Relaxed surfaces of BMn2Pd6 (P4/mmm)

Miller indices refer to the conventional cell with roughly a = 5.6 Å, c = 4.1 Å. A slab's termination, or an adsorbate's site, needn't be the most stable one. Unless it was free, the lattice is the bulk crystal's, which may come from another functional.

A (001) slab (3 B, 6 Mn and 18 Pd atoms, net moment 28.6 μB), relaxed in r2SCAN with the first 9 atoms held:
27
Lattice="5.594 0 0 0 5.594 0 0 0 24.6132" pbc="T T F"
Pd 0 0 11.273
Mn 2.797 0 11.273
Mn 0 2.797 11.273
Pd 2.797 2.797 11.273
B 0 0 13.34
Pd 1.442 1.442 13.34
Pd 4.153 1.442 13.34
Pd 1.442 4.153 13.34
Pd 4.153 4.153 13.34
Pd 0 0 7.075
Pd 2.797 2.797 7.247
Mn 2.797 0 7.336
Mn 0 2.797 7.336
B 0 0 9.073
Pd 1.437 1.437 9.237
Pd 4.157 1.437 9.237
Pd 1.437 4.157 9.237
Pd 4.157 4.157 9.237
Pd 0 0 15.401
Mn 2.797 0 15.415
Mn 0 2.797 15.415
Pd 2.797 2.797 15.367
Pd 1.423 1.423 17.361
Pd 4.171 1.423 17.361
Pd 1.423 4.171 17.361
Pd 4.171 4.171 17.361
B 0 0 17.638

A (101) slab (8 B, 16 Mn and 48 Pd atoms, net moment 76.1 μB), relaxed in r2SCAN:
72
Lattice="5.594 0 0 0 13.9108 0 0 0 27.5772" pbc="T T F"
Pd 0 13.682 7.236
Mn 2.797 0.205 7.448
Pd 1.438 2.523 8.017
Pd 4.156 2.523 8.017
Pd 1.422 9.53 8.131
Pd 4.172 9.53 8.131
B 0 1.209 8.609
B 0 8.139 8.602
Pd 2.797 11.831 8.813
Pd 2.797 4.738 8.912
Mn 0 4.798 8.902
Mn 0 11.697 8.945
Pd 1.417 7.067 9.584
Pd 4.177 7.067 9.584
Pd 1.416 0.148 9.721
Pd 4.178 0.148 9.721
Pd 0 2.492 10.432
Mn 2.797 2.502 10.468
Pd 0 9.359 10.496
Mn 2.797 9.447 10.495
Pd 1.435 4.901 11.29
Pd 4.159 4.901 11.29
Pd 1.442 11.822 11.294
Pd 4.152 11.822 11.294
B 0 3.684 12.094
Mn 0 7.163 12.106
Pd 2.797 7.205 12.104
B 0 10.629 12.107
Mn 0 0.239 12.161
Pd 2.797 0.223 12.158
Pd 1.438 2.536 12.975
Pd 4.156 2.536 12.975
Pd 1.439 9.491 12.999
Pd 4.155 9.491 12.999
Pd 0 4.91 13.788
Mn 2.797 4.918 13.779
Pd 0 11.871 13.789
Mn 2.797 11.862 13.798
Pd 1.438 0.334 14.602
Pd 4.156 0.334 14.602
Pd 1.439 7.29 14.579
Pd 4.155 7.29 14.579
Mn 0 2.631 15.416
Pd 2.797 2.647 15.42
B 0 6.152 15.47
Mn 0 9.617 15.472
Pd 2.797 9.575 15.473
B 0 13.096 15.483
Pd 1.442 4.959 16.283
Pd 4.152 4.959 16.283
Pd 1.435 11.88 16.287
Pd 4.159 11.88 16.287
Pd 0 0.378 17.145
Mn 2.797 0.368 17.109
Mn 2.797 7.333 17.082
Pd 0 7.421 17.082
Pd 1.416 2.721 17.856
Pd 4.178 2.721 17.856
Pd 1.417 9.713 17.993
Pd 4.177 9.713 17.993
Mn 0 5.083 18.633
Mn 0 11.982 18.675
Pd 2.797 12.042 18.666
Pd 2.797 4.949 18.764
B 0 1.661 18.969
B 0 8.642 18.976
Pd 1.422 7.25 19.446
Pd 4.172 7.25 19.446
Pd 1.438 0.347 19.561
Pd 4.156 0.347 19.561
Mn 2.797 2.664 20.129
Pd 0 3.098 20.341

A (201) slab (10 B, 20 Mn and 60 Pd atoms, net moment 95 μB), relaxed in r2SCAN:
90
Lattice="9.9815 0 0 0 11.1881 0 0 0 25.8624" pbc="T T F"
B 1.52 0 7.305
Pd 3.337 5.594 8.231
Pd 3.338 0 8.251
Pd 0.927 1.5 8.335
Pd 6.069 1.453 8.303
Pd 6.055 4.155 8.292
Pd 6.055 7.033 8.292
Pd 0.927 9.688 8.335
Pd 6.069 9.735 8.303
Mn 8.508 0 8.397
Mn 3.445 2.832 8.443
Pd 8.471 2.818 8.417
Pd 0.979 4.215 8.39
Mn 8.546 5.594 8.398
Pd 0.979 6.973 8.39
Mn 3.445 8.356 8.443
Pd 8.471 8.37 8.417
B 5.131 0 9.344
B 5.018 5.594 9.291
Mn 1.872 0 10.597
Pd 6.844 0 10.619
Pd 4.343 1.422 10.619
Pd 9.392 1.433 10.619
Pd 1.881 2.787 10.641
Mn 6.858 2.801 10.614
Pd 4.364 4.161 10.634
Pd 9.403 4.155 10.619
Mn 1.888 5.594 10.554
Pd 6.822 5.594 10.594
Pd 4.364 7.027 10.634
Pd 9.403 7.034 10.619
Pd 1.881 8.401 10.641
Mn 6.858 8.387 10.614
Pd 4.343 9.766 10.619
Pd 9.392 9.755 10.619
B 8.545 0 11.799
B 8.511 5.594 11.752
Pd 0.299 0 12.94
Mn 5.277 0 12.933
Pd 2.822 1.437 12.889
Mn 0.288 2.797 12.931
Pd 5.279 2.797 12.931
Pd 2.825 4.157 12.88
Pd 0.277 5.594 12.922
Mn 5.281 5.594 12.929
Pd 2.825 7.031 12.88
Mn 0.288 8.391 12.931
Pd 5.279 8.391 12.931
Pd 2.822 9.751 12.889
Pd 7.732 1.437 12.982
Pd 7.736 4.157 12.974
Pd 7.736 7.031 12.974
Pd 7.732 9.751 12.982
B 2.046 0 14.111
B 2.013 5.594 14.063
Pd 1.155 1.439 15.244
Pd 6.194 1.433 15.229
Mn 3.7 2.793 15.248
Pd 8.677 2.807 15.221
Pd 1.166 4.161 15.243
Pd 6.215 4.172 15.243
Pd 3.713 5.594 15.243
Pd 1.166 7.027 15.243
Pd 6.215 7.016 15.243
Mn 3.7 8.395 15.248
Pd 8.677 8.381 15.221
Pd 1.155 9.749 15.244
Pd 6.194 9.755 15.229
Pd 3.735 0 15.269
Mn 8.669 0 15.308
Mn 8.685 5.594 15.265
B 5.427 5.594 16.518
B 5.54 0 16.572
Pd 2.086 2.776 17.446
Mn 7.113 2.762 17.419
Pd 2.086 8.412 17.446
Mn 7.113 8.426 17.419
Mn 2.011 0 17.464
Pd 9.579 1.379 17.473
Pd 9.63 4.094 17.528
Mn 2.05 5.594 17.466
Pd 9.63 7.094 17.528
Pd 9.579 9.809 17.473
Pd 7.22 0 17.632
Pd 4.502 1.439 17.57
Pd 4.489 4.141 17.559
Pd 7.219 5.594 17.611
Pd 4.489 7.047 17.559
Pd 4.502 9.749 17.57
B 9.037 5.594 18.557

A (110) slab (3 B, 6 Mn and 18 Pd atoms, net moment 28.6 μB), relaxed in r2SCAN with the first 9 atoms held:
27
Lattice="4.1333 0 0 0 7.9112 0 0 0 24.2298" pbc="T T F"
Pd 2.067 3.956 11.096
Pd 2.067 0 11.217
Mn 0 1.978 11.156
Mn 0 5.933 11.156
Pd 0 0 13.134
Pd 2.067 1.917 13.134
Pd 0 3.956 13.134
B 2.067 3.956 13.134
Pd 2.067 5.994 13.134
Pd 2.067 0 7.136
Mn 0 2.098 7.335
Pd 2.067 3.956 7.252
Mn 0 5.813 7.335
Pd 0 0 9.14
B 2.067 0 9.156
Pd 2.067 2.039 9.159
Pd 0 3.956 9.21
Pd 2.067 5.872 9.159
Pd 2.067 0 15.074
Mn 0 1.979 15.139
Mn 0 5.932 15.139
Pd 2.067 3.956 15.16
Pd 0 3.956 16.948
Pd 0 0 17.018
Pd 2.067 2.007 17.061
Pd 2.067 5.905 17.061
B 2.067 0 17.182

A (102) slab (6 B, 12 Mn and 36 Pd atoms, net moment 57.2 μB), relaxed in r2SCAN with the first 22 atoms held:
54
Lattice="5.594 0 0 0 11.9272 0 0 0 25.4418" pbc="T T F"
Pd 1.442 6.044 10.547
Pd 4.153 6.044 10.547
Mn 0 10.736 11.017
Pd 2.797 10.736 11.017
Pd 1.442 3.501 11.487
Pd 4.153 3.501 11.487
B 0 2.149 11.986
Pd 0 8.112 11.986
Mn 2.797 8.112 11.986
Pd 1.442 0.796 12.486
Pd 4.153 0.796 12.486
Mn 0 5.488 12.956
Pd 2.797 5.488 12.956
Pd 1.442 10.181 13.425
Pd 4.153 10.181 13.425
Pd 0 2.865 13.925
Mn 2.797 2.865 13.925
B 0 8.828 13.925
Pd 1.442 7.476 14.425
Pd 4.153 7.476 14.425
Mn 0 0.241 14.894
Pd 2.797 0.241 14.894
Pd 2.797 9.194 7.327
Mn 0 9.354 7.425
Pd 1.42 2.16 7.812
Pd 4.174 2.16 7.812
B 0 0.702 7.93
Pd 0 6.698 8.018
Mn 2.797 6.731 8.283
Pd 1.42 11.328 8.571
Pd 4.174 11.328 8.571
Mn 0 4.097 9.127
Pd 2.797 4.146 9.097
Pd 1.432 8.771 9.622
Pd 4.162 8.771 9.622
B 0 7.338 9.914
Pd 0 1.394 10.056
Mn 2.797 1.435 10.078
Pd 1.421 4.888 15.312
Pd 4.173 4.888 15.312
Mn 2.797 9.542 15.845
Pd 0 9.568 15.836
B 0 3.573 16.051
Pd 1.447 2.18 16.35
Pd 4.148 2.18 16.35
Mn 0 6.923 16.722
Pd 2.797 6.792 16.8
Pd 1.42 11.527 17.237
Pd 4.174 11.527 17.237
Mn 2.797 4.24 17.51
Pd 0 4.538 17.801
B 0 10.267 17.955
Pd 1.416 8.801 18.099
Pd 4.178 8.801 18.099

A (001) slab (6 B, 12 Mn and 36 Pd atoms, net moment 57 μB), relaxed in r2SCAN:
54
Lattice="5.594 0 0 0 11.1881 0 0 0 26.6799" pbc="T T F"
Pd 0 10.891 7.078
Pd 2.797 8.577 7.322
Mn 0 8.337 7.482
Mn 2.797 11.165 7.489
B 0 0.066 9.037
B 0 5.58 9.009
Pd 1.434 7.002 9.235
Pd 4.16 7.002 9.235
Pd 1.448 1.476 9.265
Pd 4.146 1.476 9.265
Pd 1.429 4.178 9.325
Pd 4.166 4.178 9.325
Pd 1.422 9.766 9.338
Pd 4.172 9.766 9.338
Pd 0 0.045 11.269
Mn 2.797 0.033 11.296
Mn 0 2.822 11.299
Pd 2.797 2.787 11.321
Pd 0 5.608 11.259
Mn 2.797 5.575 11.296
Mn 0 8.38 11.295
Pd 2.797 8.366 11.314
B 0 5.59 13.337
Pd 1.437 7.032 13.326
Pd 4.157 7.032 13.326
Pd 1.44 9.749 13.329
Pd 4.154 9.749 13.329
B 0 11.184 13.343
Pd 1.437 1.438 13.354
Pd 4.157 1.438 13.354
Pd 1.44 4.155 13.351
Pd 4.154 4.155 13.351
Pd 0 0.014 15.421
Mn 0 2.786 15.385
Pd 2.797 2.772 15.366
Pd 0 5.639 15.411
Mn 2.797 5.628 15.384
Mn 0 8.416 15.381
Pd 2.797 8.381 15.358
Mn 2.797 11.169 15.383
Pd 1.422 4.172 17.342
Pd 4.172 4.172 17.342
Pd 1.434 1.408 17.445
Pd 4.16 1.408 17.445
Pd 1.448 7.07 17.415
Pd 4.146 7.07 17.415
Pd 1.429 9.772 17.354
Pd 4.166 9.772 17.354
B 0 5.66 17.642
B 0 11.174 17.671
Mn 0 2.743 19.198
Mn 2.797 5.571 19.191
Pd 2.797 2.983 19.358
Pd 0 5.297 19.601
